Relaxed point defects in HgGa4Sb4Te (R3m)

Each is one defect in a periodic cell, named by the atoms that it adds and removes. Nearby atoms may have rearranged, and its site needn't be the most stable one. Unless it was free, the lattice is the bulk crystal's, which may come from another functional.

Sn in place of one Sb atom (Ga64Hg16Sb63SnTe16, charge -1), relaxed in r2SCAN+rVV10:
160
Lattice="-17.4067 0 0 -8.7034 -15.0747 0 -8.7034 5.0249 18.0195" pbc="T T T"
Hg -23.938 -11.314 0.011
Hg -19.589 -11.309 0.011
Hg -15.231 -11.309 0.013
Hg -10.883 -11.315 0.011
Hg -17.411 -7.537 0.012
Hg -13.053 -7.536 0.001
Hg -8.709 -7.536 0.022
Hg -4.361 -7.538 0.002
Hg -19.581 -3.769 0.012
Hg -15.241 -3.766 0.009
Hg -10.878 -3.772 0.023
Hg -6.534 -3.774 0.022
Hg -13.065 0.001 0.01
Hg -8.705 -0.009 0.002
Hg -4.348 0.001 0.01
Hg -0.003 -0.001 0.004
Sb -23.935 -11.309 2.726
Sb -19.585 -11.304 2.725
Sb -15.235 -11.306 2.727
Sb -10.884 -11.309 2.726
Sb -21.766 -7.537 2.714
Sb -17.41 -7.539 2.726
Sb -13.052 -7.536 2.714
Sb -8.705 -7.538 2.735
Sb -19.582 -3.772 2.728
Sb -15.233 -3.77 2.724
Sb -10.878 -3.77 2.736
Sb -6.53 -3.77 2.736
Sb -17.409 -0.002 2.72
Sb -13.058 0.002 2.724
Sb -8.705 -0.007 2.715
Sb -4.353 0.001 2.725
Ga -26.112 -12.564 3.578
Ga -21.757 -12.561 3.584
Ga -17.41 -12.572 3.574
Ga -13.059 -12.562 3.585
Ga -23.934 -8.795 3.578
Ga -19.594 -8.787 3.577
Ga -15.224 -8.788 3.576
Ga -10.882 -8.795 3.579
Ga -21.758 -5.027 3.579
Ga -17.405 -5.027 3.585
Ga -13.057 -5.026 3.578
Ga -8.702 -5.026 3.59
Ga -19.583 -1.257 3.577
Ga -15.232 -1.256 3.576
Ga -10.881 -1.254 3.578
Ga -6.529 -1.255 3.58
Sb -26.113 -12.562 6.229
Sb -21.758 -12.561 6.234
Sb -17.41 -12.551 6.216
Sb -13.062 -12.561 6.236
Sb -23.931 -8.794 6.229
Sb -19.573 -8.8 6.218
Sb -15.241 -8.797 6.218
Sb -10.882 -8.796 6.229
Sb -21.754 -5.028 6.229
Sb -17.406 -5.027 6.234
Sb -13.058 -5.027 6.229
Sb -8.703 -5.025 6.237
Sb -19.584 -1.257 6.228
Sb -15.231 -1.255 6.227
Sb -10.88 -1.252 6.229
Sb -6.528 -1.253 6.231
Ga -26.109 -10.046 7.09
Ga -21.75 -10.042 7.096
Ga -17.406 -10.05 7.137
Ga -13.064 -10.043 7.097
Ga -23.93 -6.282 7.092
Ga -19.581 -6.291 7.097
Ga -15.229 -6.29 7.098
Ga -10.881 -6.282 7.091
Ga -21.76 -2.515 7.09
Ga -17.406 -2.512 7.09
Ga -13.053 -2.513 7.09
Ga -8.704 -2.509 7.092
Ga -19.586 1.257 7.091
Ga -15.232 1.258 7.09
Ga -10.871 1.261 7.097
Ga -6.541 1.26 7.099
Sb -26.109 -10.051 9.738
Sb -21.756 -10.064 9.744
Sn -17.409 -10.053 9.734
Sb -13.055 -10.064 9.746
Sb -23.928 -6.285 9.739
Sb -19.564 -6.283 9.746
Sb -15.237 -6.277 9.747
Sb -10.881 -6.283 9.738
Sb -21.758 -2.514 9.737
Sb -17.408 -2.516 9.738
Sb -13.054 -2.514 9.737
Sb -8.702 -2.507 9.739
Sb -19.584 1.254 9.739
Sb -15.233 1.256 9.737
Sb -10.891 1.263 9.746
Sb -6.522 1.267 9.748
Ga -28.283 -11.303 10.597
Ga -23.932 -11.299 10.597
Ga -19.539 -11.283 10.581
Ga -15.272 -11.277 10.583
Ga -17.398 -7.59 10.583
Ga -26.108 -7.535 10.597
Ga -21.745 -7.543 10.59
Ga -13.059 -7.545 10.593
Ga -23.935 -3.769 10.596
Ga -19.587 -3.776 10.595
Ga -15.225 -3.771 10.596
Ga -10.875 -3.77 10.598
Ga -21.767 -0.004 10.592
Ga -17.406 -0.002 10.599
Ga -13.053 -0.004 10.594
Ga -8.705 0.011 10.595
Sb -19.596 -11.315 13.238
Sb -15.217 -11.316 13.24
Sb -26.107 -7.54 13.247
Sb -21.75 -7.542 13.244
Sb -17.405 -7.522 13.239
Sb -13.058 -7.545 13.246
Sb -23.931 -3.769 13.246
Sb -19.578 -3.771 13.249
Sb -15.233 -3.774 13.249
Sb -10.878 -3.773 13.248
Sb -21.76 0.002 13.247
Sb -17.405 -0.003 13.25
Sb -13.055 0 13.248
Sb -8.703 0.003 13.248
Sb -28.287 -11.31 13.251
Sb -23.93 -11.308 13.25
Ga -28.285 -8.794 14.097
Ga -23.926 -8.792 14.095
Ga -19.568 -8.801 14.085
Ga -15.242 -8.802 14.086
Ga -26.106 -5.026 14.096
Ga -21.755 -5.029 14.094
Ga -17.405 -5.03 14.113
Ga -13.055 -5.032 14.093
Ga -23.935 -1.255 14.096
Ga -19.584 -1.257 14.094
Ga -15.227 -1.261 14.097
Ga -10.877 -1.257 14.093
Ga -21.76 2.513 14.112
Ga -17.404 2.513 14.096
Ga -13.05 2.512 14.112
Ga -8.703 2.525 14.086
Te -32.638 -8.791 16.714
Te -28.287 -8.793 16.719
Te -23.931 -8.792 16.718
Te -19.581 -8.791 16.713
Te -30.465 -5.024 16.716
Te -26.11 -5.023 16.719
Te -21.756 -5.023 16.717
Te -17.407 -5.016 16.735
Te -28.288 -1.253 16.717
Te -23.934 -1.252 16.719
Te -15.238 -1.253 16.718
Te -19.576 -1.249 16.716
Te -26.113 2.516 16.714
Te -21.751 2.51 16.735
Te -17.406 2.506 16.718
Te -13.061 2.509 16.734

One Hg vacancy (Ga28Hg6Sb28Te7), relaxed in r2SCAN+rVV10:
69
Lattice="8.7034 7.5373 0 -10.8792 3.7687 0 -8.7034 -10.0498 18.0195" pbc="T T T"
Sb -0.001 0.004 2.341
Sb -4.325 -0.018 2.694
Sb -6.552 3.76 2.695
Sb -2.158 3.753 2.695
Sb 2.145 3.753 2.696
Sb -4.35 7.564 2.694
Sb -0.002 7.573 2.696
Ga -2.057 -1.192 3.516
Ga -0.007 2.381 3.518
Ga -4.352 2.509 3.531
Ga -8.821 2.587 3.515
Ga -6.532 6.282 3.532
Ga -2.177 6.284 3.531
Ga 2.173 6.283 3.523
Sb -6.528 -1.258 6.195
Sb -2.162 -1.249 6.193
Sb -8.712 2.517 6.192
Sb -4.353 2.51 6.203
Sb 0 2.499 6.193
Sb -6.527 6.283 6.204
Sb -2.176 6.277 6.204
Ga -4.342 -2.505 7.067
Ga -10.879 1.258 7.083
Ga -6.536 1.259 7.071
Ga -2.174 1.256 7.089
Ga 2.172 1.254 7.084
Ga -4.354 5.022 7.085
Ga 0 5.014 7.069
Sb -13.06 -2.515 9.749
Sb -8.701 -2.516 9.736
Sb -4.346 -2.509 9.735
Sb -6.527 1.249 9.741
Sb -10.877 1.253 9.746
Sb 2.178 1.254 9.747
Sb -2.173 1.263 9.752
Ga -10.879 -3.757 10.635
Ga -6.523 -3.766 10.621
Ga -13.057 -0.001 10.629
Ga -8.702 -0.004 10.628
Ga -4.344 0.001 10.632
Ga 0 0 10.63
Ga -6.534 3.759 10.635
Sb -15.238 -3.773 13.297
Sb -10.873 -3.76 13.296
Sb -6.525 -3.768 13.279
Sb -13.039 0.008 13.286
Sb -8.717 0.008 13.286
Sb -4.346 -0.005 13.294
Sb 0 -0.018 13.288
Ga -13.051 -5.022 14.147
Ga -8.699 -5.037 14.146
Ga -4.34 -5.018 14.147
Ga -6.537 -1.248 14.145
Ga -10.877 -1.261 14.219
Ga -2.184 -1.252 14.219
Ga -8.698 2.517 14.223
Te -17.733 -5.199 16.809
Te -4.368 -5.081 16.767
Te -13.054 -5.024 16.771
Te -8.741 -4.989 16.767
Te -1.878 -1.454 16.805
Te -6.479 -1.238 16.765
Te -10.863 -0.893 16.806
Hg -10.9 -6.467 17.979
Hg -6.567 -6.428 17.979
Hg -15.376 -6.16 17.98
Hg -4.217 -2.476 17.978
Hg -12.879 -2.44 17.978
Hg -8.803 -2.407 17.979

Zn in place of one Ga atom (Ga63Hg16Sb64Te16Zn, charge -1), relaxed in r2SCAN+rVV10:
160
Lattice="-17.4067 0 0 -8.7034 -15.0747 0 -8.7034 5.0249 18.0195" pbc="T T T"
Hg -10.878 -11.305 0.007
Hg -6.53 -11.304 0.006
Hg -21.758 -7.539 0.001
Hg -13.057 -7.54 0.001
Hg -8.705 -7.537 -0.002
Hg -19.586 -3.771 0.007
Hg -15.227 -3.77 0.007
Hg -10.878 -3.772 -0.002
Hg -6.529 -3.773 -0.001
Hg -17.407 -0.002 0.015
Hg -13.054 -0.006 0.007
Hg -8.705 0 0.003
Hg -4.355 -0.006 0.006
Sb -23.936 -11.308 2.722
Sb -19.583 -11.304 2.704
Sb -15.233 -11.306 2.705
Sb -10.881 -11.308 2.723
Sb -21.757 -7.537 2.715
Sb -17.407 -7.538 2.704
Sb -13.057 -7.539 2.715
Sb -8.704 -7.538 2.715
Sb -19.582 -3.767 2.723
Sb -15.233 -3.767 2.722
Sb -10.881 -3.769 2.715
Sb -6.528 -3.768 2.716
Sb -17.407 0 2.729
Sb -13.058 -0.001 2.723
Sb -8.706 0.002 2.717
Sb -4.353 0 2.722
Ga -26.11 -12.562 3.588
Ga -21.753 -12.56 3.571
Ga -17.408 -12.559 3.565
Ga -13.06 -12.56 3.572
Ga -23.932 -8.793 3.573
Ga -19.579 -8.794 3.564
Ga -15.233 -8.795 3.566
Ga -10.88 -8.794 3.575
Ga -21.758 -5.025 3.575
Ga -17.406 -5.03 3.572
Ga -13.056 -5.026 3.573
Ga -8.703 -5.025 3.575
Ga -19.583 -1.255 3.587
Ga -15.231 -1.257 3.589
Ga -10.879 -1.256 3.575
Ga -6.529 -1.255 3.574
Sb -26.108 -12.57 6.235
Sb -21.758 -12.562 6.217
Sb -17.405 -12.561 6.217
Sb -13.051 -12.563 6.218
Sb -23.932 -8.797 6.227
Sb -19.58 -8.793 6.216
Sb -15.229 -8.794 6.217
Sb -10.878 -8.8 6.228
Sb -21.753 -5.02 6.228
Sb -17.406 -5.024 6.217
Sb -13.06 -5.024 6.226
Sb -8.703 -5.024 6.229
Sb -19.574 -1.251 6.233
Sb -15.239 -1.252 6.236
Sb -10.884 -1.254 6.228
Sb -6.523 -1.254 6.226
Ga -26.106 -10.058 7.1
Ga -21.75 -10.051 7.09
Ga -13.057 -10.052 7.092
Ga -17.404 -10.049 7.09
Ga -23.927 -6.282 7.092
Ga -19.576 -6.283 7.091
Ga -15.234 -6.285 7.094
Ga -10.882 -6.284 7.09
Ga -21.748 -2.505 7.1
Ga -17.406 -2.526 7.122
Ga -13.063 -2.509 7.098
Ga -8.702 -2.506 7.09
Ga -19.59 1.263 7.122
Ga -15.216 1.263 7.122
Ga -10.876 1.262 7.092
Ga -6.526 1.262 7.09
Sb -26.105 -10.06 9.749
Sb -17.404 -10.051 9.741
Sb -21.759 -10.045 9.741
Sb -13.044 -10.046 9.741
Sb -23.932 -6.279 9.741
Sb -19.588 -6.274 9.741
Sb -15.226 -6.278 9.743
Sb -10.879 -6.283 9.739
Sb -21.751 -2.504 9.747
Sb -17.41 -2.473 9.749
Sb -13.065 -2.512 9.746
Sb -8.706 -2.512 9.739
Sb -15.261 1.237 9.75
Sb -10.88 1.247 9.741
Sb -6.528 1.253 9.74
Sb -19.549 1.235 9.75
Ga -28.289 -11.336 10.582
Ga -23.916 -11.335 10.583
Ga -19.582 -11.31 10.593
Ga -15.222 -11.306 10.594
Ga -26.107 -7.544 10.593
Ga -21.753 -7.537 10.596
Ga -17.407 -7.534 10.591
Ga -13.057 -7.539 10.595
Ga -23.928 -3.761 10.593
Ga -19.553 -3.759 10.582
Ga -15.265 -3.763 10.581
Ga -10.887 -3.767 10.595
Ga -21.738 0.028 10.582
Zn -17.401 -0.003 10.594
Ga -13.076 0.017 10.583
Ga -8.702 0.003 10.596
Sb -28.268 -11.312 13.239
Sb -23.941 -11.312 13.24
Sb -19.585 -11.311 13.245
Sb -15.224 -11.309 13.246
Sb -26.109 -7.541 13.243
Sb -21.758 -7.538 13.246
Sb -17.405 -7.534 13.243
Sb -13.051 -7.536 13.244
Sb -23.933 -3.768 13.244
Sb -19.586 -3.758 13.239
Sb -15.23 -3.759 13.238
Sb -10.879 -3.77 13.245
Sb -21.747 -0.008 13.239
Sb -17.406 -0.001 13.203
Sb -13.065 -0.012 13.24
Sb -8.702 -0.004 13.245
Ga -28.284 -8.804 14.085
Ga -23.932 -8.804 14.086
Ga -19.58 -8.795 14.091
Ga -15.227 -8.793 14.09
Ga -26.107 -5.027 14.083
Ga -21.751 -5.022 14.086
Ga -17.406 -5.014 14.081
Ga -13.062 -5.02 14.083
Ga -23.924 -1.252 14.085
Ga -10.886 -1.253 14.084
Ga -19.548 -1.241 14.094
Ga -15.262 -1.241 14.093
Ga -21.742 2.506 14.08
Ga -17.4 2.475 14.097
Ga -13.063 2.502 14.082
Ga -8.7 2.51 14.091
Te -32.637 -8.791 16.715
Te -28.287 -8.794 16.71
Te -23.934 -8.794 16.711
Te -19.582 -8.793 16.716
Te -30.465 -5.021 16.708
Te -26.11 -5.022 16.705
Te -21.756 -5.023 16.71
Te -17.407 -5.022 16.707
Te -28.287 -1.251 16.708
Te -23.933 -1.251 16.709
Te -19.593 -1.26 16.719
Te -15.22 -1.26 16.719
Te -26.11 2.515 16.716
Te -21.756 2.515 16.707
Te -17.405 2.527 16.722
Te -13.054 2.513 16.709
Hg -28.288 -6.283 18.01
Hg -23.935 -6.284 18.011
Hg -26.111 -2.513 18.011
